Relaxed structures from a DFT study of the Σ83 (735)[11-2] symmetric tilt grain boundary in fluorite NiSi2

They can include metastable forms and reference structures, such as a clean host or a free molecule. Learned potentials proposed many of the starting structures, and made any amorphous part.

One form of the boundary (40 Ni and 80 Si atoms), relaxed in r2SCAN:
120
Lattice="6.5966 0 0 -1.0994 10.0163 0 0 0 24.1818" pbc="T T T"
Si 4.929 5.256 0.195
Ni 3.853 7.314 0.389
Si 2.737 9.368 0.488
Si 1.652 3.461 0.677
Ni 0.561 5.528 0.818
Si -0.525 7.571 1.059
Si 4.951 1.64 1.362
Ni 3.801 3.672 1.527
Si 2.714 5.745 1.678
Si 0.555 9.849 1.911
Ni 0.599 1.891 1.975
Si 6.063 3.926 2.104
Si 3.801 8.06 2.599
Ni 3.814 0.088 2.698
Si 2.753 2.121 2.968
Si 0.561 6.259 3.082
Si 6.044 0.349 3.34
Ni -0.532 8.33 3.256
Si 3.73 4.395 3.75
Ni 2.675 6.451 3.884
Si 0.636 2.634 4.166
Ni 6.042 4.639 4.203
Si 1.66 8.561 4.179
Si 4.94 6.669 4.337
Si 3.799 0.775 5.095
Ni 2.659 2.894 5.422
Ni 6.094 1.097 5.451
Si 4.972 3.067 5.471
Si 1.522 4.965 5.46
Si -0.51 9.099 5.473
Si 4.937 6.661 6.602
Ni 6.051 4.637 6.723
Si 0.645 2.611 6.758
Si 1.682 8.616 6.752
Ni 2.672 6.44 7.03
Si 3.72 4.371 7.171
Si 6.006 0.352 7.576
Ni -0.54 8.326 7.678
Si 0.562 6.27 7.84
Si 2.753 2.085 7.951
Ni 3.798 0.064 8.292
Si 3.787 8.061 8.325
Si 6.048 3.921 8.82
Ni 0.573 1.89 8.96
Si 0.532 9.854 9.017
Si 2.703 5.748 9.244
Ni 3.786 3.681 9.399
Si 4.927 1.637 9.563
Si -0.538 7.57 9.869
Ni 0.553 5.523 10.106
Si 1.643 3.449 10.24
Ni 3.844 7.306 10.543
Si 2.717 9.357 10.458
Si 4.919 5.25 10.725
Si 0.557 1.144 11.117
Ni 0.537 9.105 11.257
Si 1.67 7.078 11.387
Si 3.813 2.939 11.623
Ni 4.934 0.911 11.778
Si 4.915 8.871 11.902
Si 0.568 4.76 12.286
Ni 1.644 2.702 12.479
Si 2.76 0.649 12.579
Si 3.845 6.555 12.768
Ni 4.937 4.489 12.909
Si 6.022 2.445 13.15
Si 0.546 8.376 13.453
Ni 1.696 6.344 13.617
Si 2.784 4.271 13.768
Si 4.942 0.167 14.002
Ni 4.899 8.126 14.065
Si -0.566 6.09 14.195
Si 1.696 1.956 14.69
Ni 1.683 9.928 14.789
Si 2.744 7.895 15.059
Si 4.937 3.757 15.173
Ni 6.029 1.686 15.347
Si -0.547 9.668 15.431
Si 1.767 5.621 15.841
Ni 2.823 3.565 15.975
Si 3.837 1.455 16.27
Ni -0.545 5.377 16.294
Si 4.861 7.382 16.257
Si 0.557 3.348 16.428
Si 1.698 9.242 17.186
Ni 2.838 7.123 17.513
Ni -0.597 8.919 17.542
Si 6.007 0.917 17.564
Si 3.975 5.051 17.551
Si 0.525 6.949 17.562
Si 0.56 3.355 18.692
Si 3.815 1.4 18.843
Ni -0.554 5.38 18.814
Si 4.852 7.405 18.848
Ni 2.825 3.577 19.121
Si 1.777 5.646 19.262
Si -0.509 9.664 19.667
Ni 6.038 1.69 19.769
Si 4.935 3.746 19.931
Si 2.744 7.931 20.042
Si 1.71 1.955 20.416
Ni 1.699 9.952 20.383
Si -0.551 6.095 20.911
Si 4.965 0.163 21.108
Ni 4.924 8.126 21.051
Si 2.794 4.268 21.334
Ni 1.711 6.335 21.489
Si 0.57 8.379 21.654
Si 6.035 2.447 21.96
Ni 4.945 4.494 22.197
Si 3.854 6.567 22.331
Si 2.78 0.659 22.549
Ni 1.653 2.711 22.634
Si 0.578 4.766 22.816
Si 4.94 8.872 23.207
Ni 4.96 0.912 23.348
Si 3.827 2.938 23.478
Si 1.684 7.077 23.713
Ni 0.563 9.105 23.869
Si 0.582 1.145 23.993

One form of the boundary (40 Ni and 80 Si atoms), relaxed in r2SCAN:
120
Lattice="6.5966 0 0 -1.0994 10.0163 0 0 0 24.3289" pbc="T T T"
Ni 4.248 5.694 0.161
Si 3.138 7.748 0.222
Si 2.086 1.839 0.467
Ni 0.972 3.868 0.665
Si -0.128 5.93 0.777
Si 5.34 0.043 1.117
Ni 4.243 2.09 1.336
Si 3.141 4.144 1.476
Si 0.946 8.266 1.642
Ni 0.96 0.317 1.792
Si -0.145 2.351 2.013
Si 4.238 6.432 2.344
Ni 3.107 8.48 2.442
Si 3.124 0.531 2.641
Si 0.963 4.641 2.885
Ni -0.117 6.685 2.93
Si 5.348 8.726 3.051
Si 4.232 2.835 3.555
Ni 3.132 4.885 3.711
Si 2.052 6.929 3.865
Si 0.954 1.092 4.016
Ni -0.163 3.134 4.196
Si 5.358 5.177 4.386
Si 3.099 9.238 4.663
Ni 3.091 1.286 4.868
Si 2.005 3.349 5.083
Si -0.101 7.479 5.078
Ni 5.338 9.495 5.13
Si 5.364 1.501 5.467
Si 3.193 5.667 6.025
Ni 2.02 7.715 6.074
Si 0.853 9.725 6.191
Si -0.183 3.813 6.509
Ni 5.484 6.012 6.479
Si 4.312 8.013 6.597
Si 3.287 1.723 7.238
Ni 5.519 1.885 7.642
Si 2.341 3.983 7.632
Ni -0.932 9.653 7.631
Si 0.207 7.606 7.702
Si 3.468 9.769 8.26
Si 1.217 1.385 8.729
Si 5.655 5.49 8.659
Ni 0.327 3.529 8.759
Si 2.372 7.28 8.981
Si 4.608 3.184 9.337
Ni 3.462 5.227 9.363
Si -0.951 9.128 9.792
Ni 0.175 7.093 9.987
Si 1.291 5.058 10.081
Si 3.379 1.026 10.229
Ni 3.371 8.94 10.418
Si 4.534 6.865 10.592
Si 0.18 2.77 10.909
Ni 1.233 0.705 11.1
Si 1.24 8.664 11.252
Si 3.437 4.548 11.517
Ni 4.555 2.512 11.617
Si 5.621 0.455 11.76
Si 0.155 6.366 12.148
Ni 1.249 4.322 12.325
Si 2.359 2.269 12.387
Si 3.411 8.177 12.631
Ni 4.525 6.149 12.829
Si 5.625 4.086 12.941
Si 0.158 9.973 13.282
Ni 1.255 7.927 13.5
Si 2.356 5.872 13.64
Si 4.551 1.75 13.806
Ni 4.537 9.7 13.956
Si 5.642 7.666 14.177
Si 1.259 3.585 14.508
Ni 2.39 1.537 14.606
Si 2.373 9.485 14.806
Si 4.534 5.375 15.05
Ni 5.614 3.331 15.095
Si 0.149 1.291 15.216
Si 1.265 7.181 15.72
Ni 2.365 5.131 15.876
Si 3.445 3.087 16.03
Si 4.543 8.925 16.181
Ni 5.66 6.882 16.36
Si 0.14 4.839 16.551
Si 2.398 0.778 16.828
Ni 2.406 8.73 17.032
Si 5.599 2.537 17.243
Si 3.493 6.667 17.247
Ni 0.159 0.522 17.295
Si 0.133 8.516 17.631
Ni 3.477 2.302 18.239
Si 2.304 4.35 18.189
Si 4.645 0.291 18.355
Ni 0.013 4.005 18.643
Si 5.68 6.203 18.673
Si 1.185 2.004 18.761
Si 2.21 8.293 19.403
Ni 6.429 0.364 19.795
Si 3.156 6.034 19.796
Ni -0.022 8.131 19.807
Si 5.29 2.41 19.867
Si 2.029 0.247 20.425
Si -0.158 4.526 20.823
Ni 5.17 6.487 20.924
Si 4.28 8.631 20.894
Si 3.125 2.737 21.146
Ni 2.035 4.789 21.527
Si 0.889 6.832 21.501
Si 6.448 0.888 21.957
Ni 5.322 2.923 22.151
Si 4.206 4.959 22.245
Si 2.118 8.991 22.393
Ni 2.126 1.077 22.582
Si 0.963 3.151 22.757
Si 5.317 7.247 23.073
Ni 4.264 9.312 23.265
Si 4.257 1.352 23.417
Si 2.06 5.469 23.681
Ni 0.943 7.505 23.781
Si -0.124 9.561 23.924
Si 5.342 3.65 24.313

One form of the boundary (40 Ni and 80 Si atoms), relaxed in r2SCAN:
120
Lattice="6.5966 0 0 -1.0994 10.0163 0 0 0 24.2591" pbc="T T T"
Ni 5.236 7.901 0.069
Si 4.179 9.985 0.319
Si 3.091 4.122 0.454
Ni 1.971 6.155 0.579
Si 0.865 8.18 0.73
Si 6.347 2.266 1.185
Ni 5.244 4.324 1.284
Si 4.155 6.367 1.452
Si 3.12 0.518 1.707
Ni 1.994 2.576 1.758
Si 0.842 4.62 1.926
Si 5.24 8.631 2.265
Ni 5.283 0.692 2.583
Si 4.173 2.781 2.753
Si 1.981 6.909 2.812
Ni 0.847 8.926 2.836
Si 1.001 1.004 3.171
Si 5.216 4.976 3.725
Ni 4.121 7.084 3.673
Si 2.916 9.152 3.822
Si 1.996 3.378 3.896
Ni 0.898 5.349 4.101
Si -0.139 7.398 4.247
Si 6 0.627 4.887
Si 3.022 5.581 5.133
Si 3.763 2.275 5.215
Ni 1.423 1.887 5.542
Si 4.618 8.379 5.494
Si 0.086 3.937 5.726
Si 1.577 9.971 5.792
Ni 4.449 4.18 6.274
Ni 5.609 1.997 6.54
Ni 1.236 5.741 6.746
Si 0.228 7.868 6.684
Si 2.351 3.694 7.012
Si 3.548 9.9 7.374
Si 5.588 5.697 7.547
Ni 4.644 7.844 7.627
Si 1.193 1.465 7.843
Si 2.436 7.325 8.078
Ni 1.321 9.437 8.065
Si 4.623 3.323 8.417
Ni 5.684 1.294 8.87
Si -0.845 9.301 8.915
Si 1.291 5.123 8.98
Ni 2.391 3.043 9.198
Si 3.472 1.001 9.411
Si 4.615 6.959 9.701
Ni 5.723 4.918 9.814
Si 0.231 2.875 9.999
Si 1.33 8.684 10.237
Ni 2.4 6.635 10.374
Si 3.512 4.601 10.494
Si 5.711 0.509 10.952
Ni -0.846 8.494 11.111
Si 0.229 6.436 11.188
Si 2.419 2.305 11.408
Ni 3.48 0.222 11.62
Si 3.51 8.199 11.723
Si 5.739 4.15 12.028
Ni 0.261 2.115 12.198
Si 1.318 0.031 12.448
Si 2.407 5.894 12.584
Ni 3.526 3.862 12.708
Si 4.632 1.836 12.86
Si -0.849 7.75 13.314
Ni 0.253 5.693 13.413
Si 1.342 3.649 13.582
Si 2.377 9.499 13.836
Ni 3.503 7.441 13.887
Si 4.655 5.396 14.056
Si 0.257 1.385 14.395
Ni 0.214 9.324 14.712
Si 3.516 3.108 14.942
Si 1.324 7.235 14.883
Ni 4.65 1.09 14.966
Si 4.496 9.012 15.301
Ni 1.376 2.933 15.803
Si 0.282 5.04 15.854
Si 2.581 0.864 15.952
Si 3.502 6.638 16.026
Ni 4.599 4.667 16.23
Si 5.636 2.619 16.376
Si -0.503 9.389 17.016
Si 2.475 4.435 17.263
Si 1.734 7.741 17.345
Si 0.879 1.638 17.623
Ni 4.074 8.129 17.672
Si 3.92 0.045 17.922
Si 5.411 6.08 17.855
Ni 1.048 5.836 18.404
Ni -0.112 8.019 18.669
Si 5.269 2.149 18.814
Ni 4.261 4.275 18.876
Si 3.146 6.322 19.141
Si 1.949 0.117 19.503
Si -0.091 4.319 19.677
Ni 0.854 2.172 19.757
Si 4.305 8.551 19.973
Ni 4.176 0.579 20.194
Si 3.061 2.692 20.208
Si 0.874 6.694 20.547
Si 6.342 0.715 21.044
Ni -0.187 8.722 20.999
Si 4.206 4.893 21.11
Ni 3.106 6.973 21.328
Si 2.025 9.016 21.541
Si 0.882 3.058 21.831
Ni -0.226 5.098 21.944
Si 5.267 7.141 22.129
Si 4.167 1.332 22.366
Ni 3.097 3.381 22.504
Si 1.985 5.415 22.623
Si -0.214 9.507 23.081
Ni 6.343 1.522 23.241
Si 5.268 3.58 23.317
Si 3.078 7.711 23.537
Ni 2.018 9.794 23.749
Si 1.988 1.817 23.853
Si -0.242 5.867 24.157

One form of the boundary (82 Ni and 164 Si atoms), relaxed in r2SCAN:
246
Lattice="7.696 -10.0163 0 5.4972 10.0163 0 0 0 24.9675" pbc="T T T"
Si 2.362 3.785 0.203
Si 8.963 3.762 0.2
Ni 8.97 -4.189 0.349
Ni 7.888 5.809 0.303
Si 7.859 -2.15 0.444
Si 6.777 7.852 0.389
Si 6.732 -8.028 0.779
Si 5.649 2.001 0.777
Ni 5.637 -5.985 0.974
Ni 4.531 4.045 0.995
Si 4.555 -3.942 1.141
Si 3.446 6.092 1.177
Si 2.367 0.191 1.295
Si 8.942 0.167 1.335
Ni 1.251 2.241 1.487
Ni 7.848 2.225 1.512
Si 7.824 -5.734 1.737
Si 6.74 4.27 1.703
Si 5.644 -1.635 1.97
Si 12.232 -1.635 1.955
Ni 11.1 0.429 2.045
Ni 4.522 0.453 2.043
Si 3.406 2.505 2.368
Si 10.011 2.493 2.357
Ni 1.324 -1.423 2.502
Si 8.967 -3.453 2.628
Ni 7.883 -1.417 2.585
Si 7.876 6.543 2.552
Si 7.836 -9.41 2.702
Si 6.726 0.618 2.773
Si 5.569 -5.267 3.243
Ni 4.538 -3.15 3.321
Si 4.486 4.748 3.283
Ni 11.16 -3.143 3.376
Si 3.458 -1.105 3.394
Si 10.084 -1.091 3.514
Si 8.783 -7.072 3.771
Si 7.679 2.926 3.778
Ni 7.745 -4.968 3.917
Ni 6.705 5.043 3.868
Si 5.69 7.101 3.913
Si 6.737 -2.909 4.091
Si 4.484 1.202 4.316
Si 11.094 1.199 4.314
Ni 9.872 3.255 4.539
Ni 3.275 3.233 4.567
Si 8.843 5.36 4.74
Ni 7.786 -8.915 4.847
Si 9.892 -4.686 4.759
Si 1.243 -0.809 4.756
Si 7.823 -0.828 4.845
Ni 6.652 1.082 4.946
Ni 12.267 -1.381 5.277
Ni 3.403 -0.433 5.542
Si 4.695 -2.456 5.629
Ni 9.966 -0.304 5.621
Si 2.221 1.54 5.654
Si 8.809 1.637 5.686
Si 5.666 4.596 5.926
Si 6.815 -5.538 6.014
Si 4.139 6.613 6.102
Si 7.61 -7.683 6.65
Si 6.496 2.425 6.651
Si 4.505 -5.861 6.779
Si 2.133 -1.879 6.844
Si 8.702 -1.915 6.838
Si 5.381 -0.052 6.82
Si 3.342 4.083 6.837
Ni 3.32 -3.872 6.927
Ni 9.833 -3.951 6.992
Si 11.898 -0.038 7.153
Ni 6.418 -2.036 7.511
Ni 5.373 7.962 7.609
Si 7.603 -4.051 7.668
Si 6.578 5.963 7.655
Si 2.002 1.827 8.013
Si 8.596 1.814 8.031
Ni 9.728 -0.252 8.136
Ni 3.174 -0.204 8.087
Si 4.28 -2.279 8.299
Si 10.859 -2.31 8.284
Si 6.437 -6.377 8.589
Si 5.279 3.692 8.568
Ni 7.5 -8.444 8.762
Si 0.954 -0.462 8.809
Si 7.487 -0.459 8.765
Ni 6.414 1.674 8.775
Si 8.659 5.449 9.093
Si 9.706 -4.584 9.152
Ni 9.743 3.401 9.191
Ni 3.095 3.393 9.25
Si 4.244 1.329 9.395
Si 10.817 1.306 9.392
Si 6.4 -2.777 9.679
Si 5.327 7.234 9.737
Ni 7.507 -4.816 9.933
Ni 6.433 5.197 9.918
Si 8.628 -6.854 10.058
Si 7.573 3.18 10.055
Si 3.142 -0.953 10.256
Si 9.709 -0.984 10.28
Ni 4.205 -3.014 10.502
Ni 10.812 -3.03 10.497
Si 5.3 -5.058 10.593
Si 4.211 4.94 10.618
Si 7.531 -9.204 10.905
Si 6.427 0.829 10.887
Ni 0.951 -1.219 11.046
Ni 7.517 -1.237 11.028
Si 8.639 -3.282 11.247
Si 7.537 6.744 11.24
Si 9.744 2.635 11.438
Si 3.149 2.624 11.466
Ni 4.238 0.578 11.607
Ni 10.818 0.574 11.585
Si 5.33 -1.47 11.797
Si 11.933 -1.477 11.777
Si 7.536 -5.574 12.13
Si 6.443 4.436 12.125
Ni 8.658 -7.623 12.236
Ni 7.57 2.384 12.245
Si 2.065 0.334 12.366
Si 8.644 0.317 12.358
Si 4.23 -3.762 12.684
Si 10.831 -3.785 12.686
Ni 5.305 -5.809 12.787
Ni 4.223 4.189 12.832
Si 6.417 -7.852 12.873
Si 5.334 2.15 12.928
Si 7.544 -2.001 13.261
Si 6.461 8.028 13.263
Ni 8.662 -4.045 13.478
Ni 7.557 5.985 13.457
Si 8.638 3.942 13.625
Si 9.747 -6.092 13.661
Si 4.251 -0.167 13.819
Si 10.826 -0.191 13.779
Ni 5.345 -2.225 13.996
Ni 11.942 -2.241 13.971
Si 6.453 -4.27 14.187
Si 5.369 5.734 14.221
Si 0.961 1.635 14.438
Ni 8.671 -0.453 14.527
Ni 2.094 -0.429 14.529
Si 7.549 1.635 14.454
Si 3.182 -2.493 14.841
Si 9.787 -2.505 14.851
Si 5.317 -6.543 15.035
Ni 11.869 1.423 14.986
Ni 5.31 1.417 15.069
Si 4.226 3.453 15.112
Si 5.357 9.41 15.186
Si 6.467 -0.618 15.257
Si 7.624 5.267 15.727
Si 8.707 -4.748 15.767
Ni 8.655 3.15 15.804
Si 9.736 1.105 15.877
Ni 2.033 3.143 15.86
Si 3.109 1.091 15.998
Si 5.514 -2.926 16.262
Si 4.41 7.072 16.255
Si 7.503 -7.101 16.397
Ni 6.488 -5.043 16.351
Ni 5.448 4.968 16.4
Si 6.456 2.909 16.575
Si 2.099 -1.199 16.798
Si 8.709 -1.202 16.8
Ni 3.321 -3.255 17.022
Ni 9.918 -3.233 17.051
Si 4.35 -5.36 17.224
Si 11.95 0.809 17.24
Si 3.301 4.686 17.243
Si 5.37 0.828 17.329
Ni 5.407 8.915 17.33
Ni 6.541 -1.082 17.43
Ni 0.926 1.381 17.76
Ni 9.79 0.433 18.026
Si 10.972 -1.54 18.138
Ni 3.228 0.304 18.105
Si 8.498 2.456 18.113
Si 4.384 -1.637 18.17
Si 7.527 -4.596 18.41
Si 6.378 5.538 18.498
Si 9.054 -6.613 18.586
Si 6.697 -2.425 19.135
Si 5.584 7.683 19.134
Si 9.852 -4.083 19.321
Si 7.812 0.052 19.304
Si 4.492 1.915 19.322
Si 11.06 1.879 19.328
Si 8.688 5.861 19.263
Ni 9.874 3.872 19.411
Ni 3.36 3.951 19.476
Si 1.295 0.038 19.637
Ni 6.775 2.036 19.995
Ni 7.82 -7.962 20.093
Si 6.615 -5.963 20.139
Si 5.59 4.051 20.152
Si 4.597 -1.814 20.515
Si 11.191 -1.827 20.496
Ni 10.02 0.204 20.571
Ni 3.465 0.252 20.62
Si 2.335 2.31 20.767
Si 8.913 2.279 20.782
Si 7.914 -3.692 21.052
Si 6.756 6.377 21.072
Si 5.706 0.459 21.249
Ni 5.693 8.444 21.245
Ni 6.779 -1.674 21.259
Si 12.239 0.462 21.293
Si 4.534 -5.449 21.577
Si 3.487 4.584 21.636
Ni 3.45 -3.401 21.675
Ni 10.098 -3.393 21.734
Si 2.376 -1.306 21.876
Si 8.949 -1.329 21.878
Si 7.866 -7.234 22.221
Si 6.793 2.777 22.163
Ni 6.76 -5.197 22.402
Ni 5.686 4.816 22.417
Si 5.62 -3.18 22.539
Si 4.565 6.854 22.542
Si 10.051 0.953 22.74
Si 3.484 0.984 22.764
Ni 2.381 3.03 22.981
Ni 8.989 3.014 22.986
Si 8.982 -4.94 23.102
Si 7.893 5.058 23.077
Si 6.766 -0.829 23.371
Si 5.662 9.204 23.389
Ni 5.676 1.237 23.512
Ni 12.243 1.219 23.53
Si 5.656 -6.744 23.724
Si 4.555 3.282 23.731
Si 3.449 -2.635 23.922
Si 10.044 -2.624 23.95
Ni 2.376 -0.574 24.069
Ni 8.955 -0.578 24.09
Si 1.26 1.477 24.261
Si 7.863 1.47 24.281
Si 6.751 -4.436 24.609
Si 5.657 5.574 24.614
Ni 5.623 -2.384 24.729
Ni 4.535 7.623 24.72
Si 4.549 -0.317 24.842
Si 11.128 -0.334 24.85

The cleaved cell (40 Ni and 80 Si atoms), relaxed in r2SCAN:
120
Lattice="6.5966 0 0 -1.0994 10.0163 0 0 0 37.1818" pbc="T T F"
Si 4.908 6.617 6.925
Ni 5.945 4.571 7.125
Si 0.429 2.526 7.16
Si 1.589 8.461 7.409
Ni 2.718 6.433 7.605
Si 3.759 4.336 7.688
Si 6.028 0.406 7.937
Ni -0.624 8.32 8.134
Si 0.51 6.223 8.158
Si 2.657 2.171 8.33
Ni 3.787 0.126 8.673
Si 3.769 8.082 8.751
Si 5.971 3.868 9.192
Si 0.499 9.86 9.393
Ni 0.523 1.886 9.471
Si 2.687 5.686 9.694
Si 4.889 1.614 10.012
Ni 3.771 3.649 9.97
Si -0.591 7.539 10.255
Ni 0.497 5.483 10.503
Si 1.615 3.428 10.687
Si 2.701 9.357 10.842
Ni 3.8 7.288 10.997
Si 4.893 5.238 11.186
Si 0.518 1.111 11.564
Ni 0.515 9.07 11.643
Si 1.626 7.037 11.79
Si 3.784 2.898 12.114
Ni 4.901 0.866 12.242
Si 4.892 8.839 12.325
Si 0.526 4.726 12.699
Si 2.719 0.608 12.992
Ni 1.599 2.666 12.952
Si 3.813 6.53 13.201
Ni 4.907 4.47 13.39
Si 5.977 2.413 13.603
Si 0.517 8.332 13.838
Ni 1.662 6.293 14.045
Si 2.754 4.229 14.225
Si 4.906 0.133 14.447
Ni 4.881 8.096 14.499
Si -0.589 6.063 14.645
Si 1.664 1.91 15.145
Ni 1.635 9.872 15.173
Si 2.723 7.853 15.462
Si 4.908 3.737 15.642
Ni 5.981 1.654 15.81
Si -0.575 9.636 15.856
Si 1.756 5.583 16.279
Ni 2.797 3.507 16.444
Si 3.796 1.374 16.745
Si 4.861 7.377 16.692
Ni -0.553 5.359 16.751
Si 0.523 3.312 16.884
Si 1.692 9.196 17.525
Ni 2.843 7.111 17.928
Si 6.019 0.927 18.034
Si 3.98 5.044 18.003
Si 0.528 6.939 18
Ni -0.587 8.92 17.98
Si 0.596 3.377 19.151
Ni -0.538 5.387 19.267
Si 4.862 7.41 19.286
Si 3.879 1.473 19.356
Ni 2.853 3.612 19.603
Si 1.792 5.671 19.717
Si -0.469 9.683 20.1
Ni 6.098 1.714 20.249
Si 4.975 3.758 20.401
Si 2.769 7.953 20.496
Ni 1.737 9.979 20.815
Si 1.745 1.983 20.899
Si -0.527 6.116 21.36
Ni 4.95 8.153 21.483
Si 5 0.193 21.559
Si 2.825 4.298 21.82
Ni 1.723 6.359 21.95
Si 0.595 8.413 22.087
Si 6.089 2.476 22.434
Ni 4.991 4.514 22.645
Si 3.883 6.58 22.753
Si 2.819 0.689 22.99
Ni 1.701 2.733 23.137
Si 0.611 4.786 23.309
Si 4.965 8.907 23.638
Ni 4.991 0.952 23.787
Si 3.877 2.983 23.959
Si 1.698 7.095 24.176
Ni 0.585 9.145 24.284
Si 0.597 1.186 24.506
Si 4.982 5.28 24.834
Ni 3.878 7.318 24.945
Si 2.774 9.37 25.07
Si 1.693 3.482 25.39
Ni 0.606 5.53 25.506
Si -0.505 7.577 25.636
Si 4.979 1.701 25.996
Ni 3.87 3.745 26.165
Si 2.777 5.81 26.351
Si 0.594 9.9 26.521
Ni 0.576 1.938 26.703
Si 6.084 3.995 26.903
Ni 3.864 0.102 27.207
Si 3.867 8.073 27.179
Si 2.774 2.14 27.484
Ni -0.504 8.353 27.725
Si 0.582 6.317 27.777
Si 6.055 0.323 28.005
Si 3.849 4.533 28.424
Ni 2.763 6.594 28.523
Si 1.632 8.641 28.853
Si 0.588 2.672 29.031
Ni 6.055 4.771 29.023
Si 5.003 6.868 29.254
Si 3.837 0.79 29.489
Ni 2.801 2.884 29.574
Si 1.666 4.911 29.76
Si -0.593 8.987 30.034
Ni 6.022 1.021 30.075
Si 4.994 3.078 30.256
